Relaxed point defects in Y5Ga4 (Pnma)

Each is one defect in a periodic cell, named by the atoms that it adds and removes. Nearby atoms may have rearranged, and its site needn't be the most stable one. Unless it was free, the lattice is the bulk crystal's, which may come from another functional.

One Y vacancy (Ga32Y39), relaxed in r2SCAN:
71
Lattice="-7.4769 0 7.9162 0 0 15.8324 -14.9537 15.1563 15.8324" pbc="T T T"
Ga -2.579 0.648 3.754
Y -3.862 1.374 6.488
Y -6.274 3.789 7.806
Ga -6.312 0.637 8.141
Y -5.101 1.814 10.526
Ga -7.293 3.789 11.051
Ga -2.558 0.634 11.633
Ga -10.056 6.93 11.67
Y -10.066 3.789 11.977
Ga -5.503 3.789 12.873
Y -9.881 9.432 13.246
Y -7.665 1.497 13.412
Y -7.665 6.081 13.412
Y -3.968 1.466 14.388
Y -11.339 6.204 14.404
Y -13.62 9.418 14.427
Y -13.62 13.316 14.427
Ga -9.389 3.789 14.813
Ga -11.407 11.367 14.983
Ga -8.656 8.179 15.605
Ga -6.284 0.483 16.109
Ga -13.788 6.942 16.058
Ga -10.956 3.789 16.779
Ga -13.193 11.367 16.803
Y -8.686 1.888 17.22
Y -8.686 5.69 17.22
Y -11.05 8.993 17.283
Y -14.799 8.993 18.337
Y -14.799 13.742 18.337
Y -5.094 1.884 18.365
Y -12.578 5.764 18.442
Ga -16.954 11.367 18.789
Ga -7.302 3.789 19.164
Ga -10.034 6.944 19.549
Y -12.371 11.367 19.64
Y -10.094 3.789 19.892
Ga -12.34 8.218 20.003
Ga -15.146 11.367 20.589
Ga -5.415 3.789 20.806
Y -7.64 1.413 21.242
Y -7.64 6.165 21.242
Y -9.876 9.419 21.191
Y -17.357 13.303 21.162
Y -11.445 6.112 22.304
Y -13.627 9.449 22.298
Y -13.627 13.285 22.298
Ga -9.25 3.789 22.74
Ga -11.409 11.367 22.9
Ga -8.619 8.214 23.527
Ga -16.133 14.555 23.521
Y -16.11 11.367 23.882
Ga -13.761 7.095 24.025
Ga -11.053 3.789 24.513
Ga -13.195 11.367 24.711
Y -8.841 1.827 25.109
Y -8.841 5.751 25.109
Y -11.063 8.978 25.191
Y -18.527 13.741 25.199
Y -12.571 5.694 26.281
Y -14.807 8.99 26.297
Y -14.807 13.745 26.297
Ga -16.932 11.367 26.719
Y -12.388 11.367 27.555
Ga -12.376 8.181 27.912
Ga -19.817 14.517 27.919
Ga -15.153 11.367 28.548
Y -17.353 13.316 29.107
Ga -16.096 14.521 31.444
Y -16.126 11.367 31.788
Y -18.539 13.757 33.108
Ga -19.853 14.554 35.828

One Ga vacancy (Ga31Y40), relaxed in r2SCAN:
71
Lattice="-7.4769 0 7.9162 0 0 15.8324 -14.9537 15.1563 15.8324" pbc="T T T"
Ga -2.491 0.664 3.711
Y -3.868 1.445 6.431
Y -6.301 3.789 7.663
Ga -6.328 0.666 8.137
Y -5.153 1.859 10.501
Ga -2.639 0.644 11.648
Ga -9.968 6.915 11.628
Y -9.847 3.789 11.974
Ga -5.696 3.789 12.781
Y -9.884 9.411 13.274
Y -7.62 1.319 13.449
Y -7.62 6.259 13.449
Y -11.345 6.133 14.347
Y -3.93 1.37 14.373
Y -13.625 9.399 14.433
Y -13.625 13.335 14.433
Ga -9.235 3.789 14.864
Ga -11.429 11.367 14.98
Ga -8.641 8.215 15.641
Y -6.285 3.789 15.683
Ga -6.296 0.598 16.091
Ga -13.805 6.912 16.054
Ga -11.053 3.789 16.729
Ga -13.213 11.367 16.799
Y -8.802 1.851 17.249
Y -8.802 5.727 17.249
Y -11.073 8.985 17.283
Y -14.821 8.987 18.323
Y -14.821 13.747 18.323
Y -5.03 1.872 18.408
Y -12.63 5.719 18.418
Ga -16.933 11.367 18.793
Ga -7.29 3.789 18.993
Ga -10.116 6.934 19.564
Y -12.415 11.367 19.643
Y -10.151 3.789 19.902
Ga -12.407 8.206 19.997
Ga -15.174 11.367 20.634
Ga -5.376 3.789 20.735
Y -9.89 9.44 21.143
Y -7.666 1.426 21.185
Y -7.666 6.152 21.185
Y -17.361 13.324 21.19
Y -11.406 6.208 22.289
Y -13.63 9.446 22.36
Y -13.63 13.289 22.36
Ga -9.262 3.789 22.708
Ga -11.417 11.367 22.896
Ga -8.656 8.239 23.481
Ga -16.118 14.52 23.558
Y -16.151 11.367 23.888
Ga -13.773 6.98 24.007
Ga -10.99 3.789 24.583
Ga -13.207 11.367 24.734
Y -8.853 1.778 25.002
Y -8.853 5.8 25.002
Y -11.066 9.006 25.201
Y -18.55 13.749 25.199
Y -12.507 5.706 26.324
Y -14.781 9.005 26.252
Y -14.781 13.729 26.252
Ga -16.965 11.367 26.719
Y -12.368 11.367 27.576
Ga -12.344 8.189 27.927
Ga -19.884 14.528 27.913
Ga -15.137 11.367 28.519
Y -17.366 13.295 29.059
Ga -16.132 14.496 31.397
Y -16.125 11.367 31.776
Y -18.543 13.728 33.117
Ga -19.821 14.546 35.843
